Relaxed structures from a DFT study of Ni on Ru's site at the coherent twin boundary on (10-12) in Ru (P63/mmc)

They can include metastable forms and reference structures, such as a clean host or a free molecule. Learned potentials proposed many of the starting structures, and made any amorphous part.

A guest at one site (NiRu263), relaxed in r2SCAN:
264
Lattice="8.1128 -6.3332 0 8.1128 6.3332 0 0 0 34.8499" pbc="T T T"
Ru 8.113 5.949 0.447
Ru 2.703 -0.395 0.462
Ru 5.407 -0.402 0.461
Ru 8.113 -0.399 0.461
Ru 10.819 -0.402 0.461
Ru 13.523 -0.395 0.462
Ru 5.419 -4.148 0.98
Ni 8.113 -4.15 0.978
Ru 10.807 -4.148 0.98
Ru 5.394 2.186 0.98
Ru 8.113 2.185 0.98
Ru 10.832 2.186 0.98
Ru 4.058 -2.139 2.013
Ru 6.776 -2.145 2.025
Ru 9.45 -2.145 2.025
Ru 12.168 -2.139 2.013
Ru 6.76 4.191 2.017
Ru 9.466 4.191 2.017
Ru 1.347 0.46 2.552
Ru 4.057 0.452 2.555
Ru 6.758 0.451 2.555
Ru 9.467 0.451 2.555
Ru 12.168 0.452 2.555
Ru 14.878 0.46 2.552
Ru 5.409 -3.861 3.612
Ru 10.817 -3.861 3.612
Ru 8.113 -3.846 3.602
Ru 5.41 2.477 3.613
Ru 8.113 2.465 3.61
Ru 10.816 2.477 3.613
Ru 2.697 -1.259 4.095
Ru 5.407 -1.271 4.104
Ru 8.113 -1.274 4.104
Ru 10.818 -1.271 4.104
Ru 13.528 -1.259 4.095
Ru 8.113 5.06 4.108
Ru 1.351 0.718 5.186
Ru 4.057 0.718 5.187
Ru 6.76 0.717 5.187
Ru 9.466 0.717 5.187
Ru 12.169 0.718 5.187
Ru 14.874 0.718 5.186
Ru 4.06 -3.037 5.715
Ru 6.764 -3.037 5.713
Ru 9.462 -3.037 5.713
Ru 12.166 -3.037 5.715
Ru 6.763 3.3 5.719
Ru 9.462 3.3 5.719
Ru 2.704 -1.035 6.68
Ru 5.41 -1.043 6.682
Ru 8.113 -1.036 6.686
Ru 10.816 -1.043 6.682
Ru 13.521 -1.035 6.68
Ru 8.113 5.296 6.687
Ru 8.113 -4.641 7.326
Ru 2.705 1.696 7.326
Ru 5.409 1.699 7.329
Ru 8.113 1.691 7.324
Ru 10.817 1.699 7.329
Ru 13.52 1.696 7.326
Ru 4.057 -2.75 8.639
Ru 6.76 -2.747 8.639
Ru 9.465 -2.747 8.639
Ru 12.169 -2.75 8.639
Ru 1.352 -0.159 8.635
Ru 4.058 -0.161 8.633
Ru 6.758 -0.158 8.635
Ru 9.468 -0.158 8.635
Ru 12.168 -0.161 8.633
Ru 14.874 -0.159 8.635
Ru 6.761 3.586 8.64
Ru 9.465 3.586 8.64
Ru 8.113 -4.641 9.947
Ru 2.704 1.691 9.946
Ru 5.408 1.693 9.946
Ru 8.113 1.689 9.949
Ru 10.818 1.693 9.946
Ru 13.521 1.691 9.946
Ru 2.705 -1.035 10.586
Ru 5.409 -1.034 10.588
Ru 8.113 -1.033 10.586
Ru 10.817 -1.034 10.588
Ru 13.521 -1.035 10.586
Ru 8.113 5.299 10.587
Ru 4.057 -3.033 11.557
Ru 6.761 -3.032 11.556
Ru 9.465 -3.032 11.556
Ru 12.169 -3.033 11.557
Ru 6.761 3.301 11.557
Ru 9.465 3.301 11.557
Ru 1.352 0.719 12.089
Ru 4.056 0.719 12.089
Ru 6.761 0.72 12.089
Ru 9.465 0.72 12.089
Ru 12.169 0.719 12.089
Ru 14.873 0.719 12.089
Ru 2.704 -1.271 13.167
Ru 5.409 -1.271 13.167
Ru 8.113 -1.271 13.167
Ru 10.817 -1.271 13.167
Ru 13.521 -1.271 13.167
Ru 8.113 5.062 13.167
Ru 5.409 -3.86 13.662
Ru 8.113 -3.859 13.661
Ru 10.817 -3.86 13.662
Ru 5.408 2.474 13.662
Ru 8.113 2.473 13.662
Ru 10.817 2.474 13.662
Ru 1.352 0.455 14.72
Ru 4.056 0.455 14.72
Ru 6.761 0.455 14.72
Ru 9.465 0.455 14.72
Ru 12.169 0.455 14.72
Ru 14.874 0.455 14.72
Ru 4.056 -2.138 15.261
Ru 6.761 -2.138 15.261
Ru 9.465 -2.138 15.261
Ru 12.169 -2.138 15.261
Ru 6.761 4.195 15.261
Ru 9.465 4.195 15.261
Ru 5.409 -4.146 16.298
Ru 8.113 -4.146 16.298
Ru 10.817 -4.146 16.298
Ru 5.409 2.187 16.298
Ru 8.113 2.187 16.298
Ru 10.817 2.187 16.298
Ru 2.704 -0.397 16.818
Ru 5.409 -0.397 16.818
Ru 8.113 -0.397 16.818
Ru 10.817 -0.397 16.818
Ru 13.522 -0.397 16.818
Ru 8.113 5.936 16.818
Ru 4.056 -2.417 17.885
Ru 6.761 -2.417 17.885
Ru 9.465 -2.417 17.885
Ru 12.169 -2.417 17.885
Ru 6.761 3.916 17.885
Ru 9.465 3.916 17.885
Ru 6.761 -5.001 18.404
Ru 9.465 -5.001 18.404
Ru 4.056 1.332 18.404
Ru 6.761 1.332 18.404
Ru 9.465 1.332 18.404
Ru 12.169 1.332 18.404
Ru 2.704 -0.676 19.442
Ru 5.409 -0.676 19.442
Ru 8.113 -0.676 19.442
Ru 10.817 -0.676 19.442
Ru 13.521 -0.676 19.442
Ru 8.113 5.657 19.442
Ru 5.409 -3.269 19.983
Ru 8.113 -3.269 19.983
Ru 10.817 -3.269 19.983
Ru 5.408 3.064 19.983
Ru 8.113 3.064 19.983
Ru 10.817 3.064 19.983
Ru 1.352 1.045 21.041
Ru 4.056 1.045 21.041
Ru 6.761 1.046 21.041
Ru 9.465 1.046 21.041
Ru 12.169 1.045 21.041
Ru 14.874 1.045 21.041
Ru 4.056 -1.543 21.536
Ru 6.761 -1.544 21.535
Ru 9.465 -1.544 21.535
Ru 12.169 -1.543 21.536
Ru 6.761 4.789 21.536
Ru 9.465 4.789 21.536
Ru 5.409 -3.533 22.615
Ru 8.113 -3.533 22.615
Ru 10.817 -3.533 22.615
Ru 5.408 2.8 22.615
Ru 8.113 2.8 22.615
Ru 10.817 2.8 22.615
Ru 8.113 -6.114 23.146
Ru 2.705 0.219 23.146
Ru 5.409 0.219 23.146
Ru 8.113 0.219 23.145
Ru 10.817 0.219 23.146
Ru 13.521 0.219 23.146
Ru 4.056 -1.779 24.116
Ru 6.76 -1.78 24.115
Ru 9.465 -1.78 24.115
Ru 12.169 -1.779 24.116
Ru 6.761 4.554 24.115
Ru 9.465 4.554 24.115
Ru 6.761 -4.509 24.758
Ru 9.465 -4.509 24.758
Ru 4.056 1.824 24.758
Ru 6.761 1.824 24.757
Ru 9.465 1.824 24.757
Ru 12.169 1.824 24.758
Ru 5.408 -2.656 26.067
Ru 8.113 -2.655 26.067
Ru 10.817 -2.656 26.067
Ru 2.704 -0.067 26.07
Ru 5.409 -0.067 26.067
Ru 8.113 -0.064 26.073
Ru 10.817 -0.067 26.067
Ru 13.522 -0.067 26.07
Ru 5.409 3.677 26.067
Ru 8.113 3.677 26.067
Ru 10.817 3.677 26.067
Ru 8.113 6.267 26.066
Ru 6.761 -4.509 27.378
Ru 9.465 -4.509 27.378
Ru 4.057 1.825 27.377
Ru 6.761 1.824 27.375
Ru 9.465 1.824 27.375
Ru 12.169 1.825 27.377
Ru 4.057 -1.779 28.019
Ru 6.76 -1.781 28.019
Ru 9.466 -1.781 28.019
Ru 12.169 -1.779 28.019
Ru 6.761 4.551 28.019
Ru 9.465 4.551 28.019
Ru 8.113 -6.112 28.994
Ru 2.703 0.217 28.988
Ru 5.409 0.218 28.989
Ru 8.113 0.216 28.985
Ru 10.817 0.218 28.989
Ru 13.523 0.217 28.988
Ru 5.408 -3.536 29.522
Ru 8.113 -3.533 29.52
Ru 10.818 -3.536 29.522
Ru 5.41 2.798 29.517
Ru 8.113 2.803 29.524
Ru 10.815 2.798 29.517
Ru 4.059 -1.544 30.601
Ru 6.761 -1.546 30.597
Ru 9.464 -1.546 30.597
Ru 12.167 -1.544 30.601
Ru 6.76 4.789 30.598
Ru 9.466 4.789 30.598
Ru 1.355 1.044 31.096
Ru 4.057 1.048 31.092
Ru 6.761 1.042 31.09
Ru 9.464 1.042 31.09
Ru 12.169 1.048 31.092
Ru 14.87 1.044 31.096
Ru 5.407 -3.271 32.152
Ru 8.113 -3.27 32.151
Ru 10.818 -3.271 32.152
Ru 5.411 3.067 32.152
Ru 8.113 3.061 32.151
Ru 10.815 3.067 32.152
Ru 2.705 -0.675 32.69
Ru 5.418 -0.688 32.7
Ru 8.113 -0.675 32.689
Ru 10.808 -0.688 32.7
Ru 13.521 -0.675 32.69
Ru 8.113 5.658 32.692
Ru 6.775 -5.011 33.732
Ru 9.45 -5.011 33.732
Ru 4.06 1.331 33.726
Ru 6.758 1.333 33.73
Ru 9.468 1.333 33.73
Ru 12.166 1.331 33.726
Ru 4.055 -2.416 34.246
Ru 12.171 -2.416 34.246
Ru 6.763 3.918 34.248
Ru 9.462 3.918 34.248
Ru 6.766 -2.425 34.251
Ru 9.46 -2.425 34.251

A guest at one site (NiRu263), relaxed in r2SCAN:
264
Lattice="8.1128 -6.3332 0 8.1128 6.3332 0 0 0 34.8499" pbc="T T T"
Ru 2.72 -0.396 0.46
Ru 5.418 -0.398 0.462
Ni 8.113 -0.401 0.46
Ru 10.807 -0.398 0.462
Ru 13.506 -0.396 0.46
Ru 8.113 5.937 0.459
Ru 5.407 -4.143 0.979
Ru 8.113 -4.145 0.979
Ru 10.818 -4.143 0.979
Ru 5.411 2.184 0.977
Ru 8.113 2.176 0.992
Ru 10.814 2.184 0.977
Ru 4.056 -2.14 2.015
Ru 6.766 -2.131 2.009
Ru 9.459 -2.131 2.009
Ru 12.17 -2.14 2.015
Ru 6.763 4.194 2.014
Ru 9.462 4.194 2.014
Ru 1.356 0.454 2.553
Ru 4.052 0.457 2.557
Ru 6.779 0.464 2.555
Ru 9.446 0.464 2.555
Ru 12.173 0.457 2.557
Ru 14.87 0.454 2.553
Ru 8.113 -3.862 3.614
Ru 5.418 -3.849 3.602
Ru 10.808 -3.849 3.602
Ru 5.409 2.471 3.611
Ru 8.113 2.473 3.61
Ru 10.817 2.471 3.611
Ru 2.702 -1.274 4.103
Ru 5.409 -1.269 4.103
Ru 8.113 -1.272 4.104
Ru 10.817 -1.269 4.103
Ru 13.524 -1.274 4.103
Ru 8.113 5.066 4.107
Ru 1.352 0.722 5.187
Ru 4.056 0.716 5.185
Ru 6.758 0.721 5.182
Ru 9.468 0.721 5.182
Ru 12.169 0.716 5.185
Ru 14.873 0.722 5.187
Ru 4.059 -3.032 5.712
Ru 6.76 -3.03 5.719
Ru 9.466 -3.03 5.719
Ru 12.167 -3.032 5.712
Ru 6.76 3.301 5.716
Ru 9.466 3.301 5.716
Ru 2.703 -1.032 6.687
Ru 5.408 -1.033 6.683
Ru 8.113 -1.033 6.684
Ru 10.818 -1.033 6.683
Ru 13.523 -1.032 6.687
Ru 8.113 5.296 6.684
Ru 8.113 -4.636 7.329
Ru 2.704 1.693 7.325
Ru 5.408 1.696 7.326
Ru 8.113 1.688 7.321
Ru 10.817 1.696 7.326
Ru 13.521 1.693 7.325
Ru 4.057 -2.749 8.64
Ru 6.76 -2.748 8.636
Ru 9.466 -2.748 8.636
Ru 12.169 -2.749 8.64
Ru 1.353 -0.158 8.638
Ru 4.056 -0.16 8.637
Ru 6.759 -0.159 8.636
Ru 9.466 -0.159 8.636
Ru 12.17 -0.16 8.637
Ru 14.873 -0.158 8.638
Ru 6.761 3.587 8.639
Ru 9.465 3.587 8.639
Ru 8.113 -4.638 9.944
Ru 2.704 1.693 9.946
Ru 5.408 1.694 9.945
Ru 8.113 1.693 9.944
Ru 10.817 1.694 9.945
Ru 13.522 1.693 9.946
Ru 2.704 -1.036 10.589
Ru 5.409 -1.035 10.588
Ru 8.113 -1.036 10.587
Ru 10.817 -1.035 10.588
Ru 13.521 -1.036 10.589
Ru 8.113 5.297 10.588
Ru 4.057 -3.034 11.557
Ru 6.76 -3.034 11.558
Ru 9.465 -3.034 11.558
Ru 12.169 -3.034 11.557
Ru 6.761 3.299 11.556
Ru 9.464 3.299 11.556
Ru 1.352 0.718 12.089
Ru 4.057 0.718 12.089
Ru 6.761 0.718 12.089
Ru 9.464 0.718 12.089
Ru 12.169 0.718 12.089
Ru 14.874 0.718 12.089
Ru 2.704 -1.272 13.168
Ru 5.409 -1.272 13.168
Ru 8.113 -1.272 13.168
Ru 10.817 -1.272 13.168
Ru 13.521 -1.272 13.168
Ru 8.113 5.062 13.167
Ru 5.408 -3.861 13.662
Ru 8.113 -3.861 13.662
Ru 10.817 -3.861 13.662
Ru 5.409 2.472 13.662
Ru 8.113 2.472 13.663
Ru 10.817 2.472 13.662
Ru 1.352 0.453 14.72
Ru 4.056 0.454 14.72
Ru 6.761 0.454 14.72
Ru 9.465 0.454 14.72
Ru 12.169 0.454 14.72
Ru 14.874 0.453 14.72
Ru 4.056 -2.139 15.261
Ru 6.761 -2.139 15.261
Ru 9.465 -2.139 15.261
Ru 12.169 -2.139 15.261
Ru 6.761 4.194 15.261
Ru 9.465 4.194 15.261
Ru 5.409 -4.147 16.299
Ru 8.113 -4.147 16.299
Ru 10.817 -4.147 16.299
Ru 5.409 2.186 16.299
Ru 8.113 2.186 16.299
Ru 10.817 2.186 16.299
Ru 2.704 -0.398 16.818
Ru 5.409 -0.398 16.818
Ru 8.113 -0.398 16.818
Ru 10.817 -0.398 16.818
Ru 13.521 -0.398 16.818
Ru 8.113 5.935 16.818
Ru 4.056 -2.418 17.885
Ru 6.761 -2.419 17.885
Ru 9.465 -2.419 17.885
Ru 12.169 -2.418 17.885
Ru 6.761 3.915 17.885
Ru 9.465 3.915 17.885
Ru 6.761 -5.002 18.405
Ru 9.465 -5.002 18.405
Ru 4.056 1.331 18.405
Ru 6.761 1.331 18.405
Ru 9.465 1.331 18.405
Ru 12.169 1.331 18.405
Ru 2.704 -0.677 19.442
Ru 5.409 -0.677 19.442
Ru 8.113 -0.677 19.442
Ru 10.817 -0.677 19.442
Ru 13.521 -0.677 19.442
Ru 8.113 5.656 19.442
Ru 5.409 -3.27 19.983
Ru 8.113 -3.271 19.984
Ru 10.817 -3.27 19.983
Ru 5.409 3.063 19.983
Ru 8.113 3.063 19.983
Ru 10.817 3.063 19.983
Ru 1.352 1.044 21.041
Ru 4.057 1.044 21.041
Ru 6.761 1.044 21.041
Ru 9.465 1.044 21.041
Ru 12.169 1.044 21.041
Ru 14.874 1.044 21.041
Ru 4.056 -1.545 21.536
Ru 6.761 -1.545 21.536
Ru 9.465 -1.545 21.536
Ru 12.169 -1.545 21.536
Ru 6.761 4.789 21.536
Ru 9.465 4.789 21.536
Ru 5.408 -3.534 22.615
Ru 8.113 -3.534 22.614
Ru 10.817 -3.534 22.615
Ru 5.408 2.799 22.615
Ru 8.113 2.799 22.615
Ru 10.817 2.799 22.615
Ru 8.113 -6.116 23.148
Ru 2.704 0.218 23.146
Ru 5.409 0.217 23.147
Ru 8.113 0.218 23.147
Ru 10.817 0.217 23.147
Ru 13.521 0.218 23.146
Ru 4.057 -1.781 24.116
Ru 6.761 -1.781 24.116
Ru 9.465 -1.781 24.116
Ru 12.169 -1.781 24.116
Ru 6.76 4.552 24.115
Ru 9.465 4.552 24.115
Ru 6.76 -4.509 24.758
Ru 9.465 -4.509 24.758
Ru 4.057 1.824 24.757
Ru 6.761 1.823 24.758
Ru 9.465 1.823 24.758
Ru 12.169 1.824 24.757
Ru 5.409 -2.656 26.068
Ru 8.113 -2.656 26.068
Ru 10.816 -2.656 26.068
Ru 2.704 -0.066 26.07
Ru 5.409 -0.067 26.067
Ru 8.113 -0.067 26.068
Ru 10.817 -0.067 26.067
Ru 13.521 -0.066 26.07
Ru 5.408 3.677 26.067
Ru 8.113 3.678 26.067
Ru 10.818 3.677 26.067
Ru 8.113 6.266 26.061
Ru 6.762 -4.512 27.375
Ru 9.464 -4.512 27.375
Ru 4.055 1.825 27.378
Ru 6.76 1.824 27.377
Ru 9.465 1.824 27.377
Ru 12.17 1.825 27.378
Ru 4.056 -1.782 28.02
Ru 6.761 -1.78 28.02
Ru 9.464 -1.78 28.02
Ru 12.169 -1.782 28.02
Ru 6.759 4.55 28.018
Ru 9.467 4.55 28.018
Ru 8.113 -6.115 28.992
Ru 2.703 0.215 28.985
Ru 5.408 0.217 28.99
Ru 8.113 0.219 28.989
Ru 10.818 0.217 28.99
Ru 13.523 0.215 28.985
Ru 5.409 -3.531 29.525
Ru 8.113 -3.535 29.517
Ru 10.817 -3.531 29.525
Ru 5.408 2.797 29.524
Ru 8.113 2.8 29.517
Ru 10.817 2.797 29.524
Ru 4.058 -1.542 30.599
Ru 6.764 -1.543 30.601
Ru 9.461 -1.543 30.601
Ru 12.167 -1.542 30.599
Ru 6.762 4.787 30.596
Ru 9.463 4.787 30.596
Ru 1.354 1.044 31.091
Ru 4.054 1.045 31.091
Ru 6.763 1.046 31.092
Ru 9.462 1.046 31.092
Ru 12.171 1.045 31.091
Ru 14.871 1.044 31.091
Ru 8.113 3.065 32.149
Ru 5.408 -3.269 32.153
Ru 8.113 -3.27 32.151
Ru 10.817 -3.269 32.153
Ru 5.416 3.053 32.159
Ru 10.81 3.053 32.159
Ru 2.704 -0.68 32.689
Ru 5.409 -0.674 32.692
Ru 8.113 -0.693 32.701
Ru 10.816 -0.674 32.692
Ru 13.522 -0.68 32.689
Ru 8.113 5.663 32.692
Ru 6.759 -4.997 33.728
Ru 9.466 -4.997 33.728
Ru 4.055 1.334 33.727
Ru 6.767 1.326 33.732
Ru 9.458 1.326 33.732
Ru 12.171 1.334 33.727
Ru 4.057 -2.417 34.247
Ru 6.776 -2.409 34.237
Ru 9.45 -2.409 34.237
Ru 12.168 -2.417 34.247
Ru 6.76 3.919 34.244
Ru 9.466 3.919 34.244
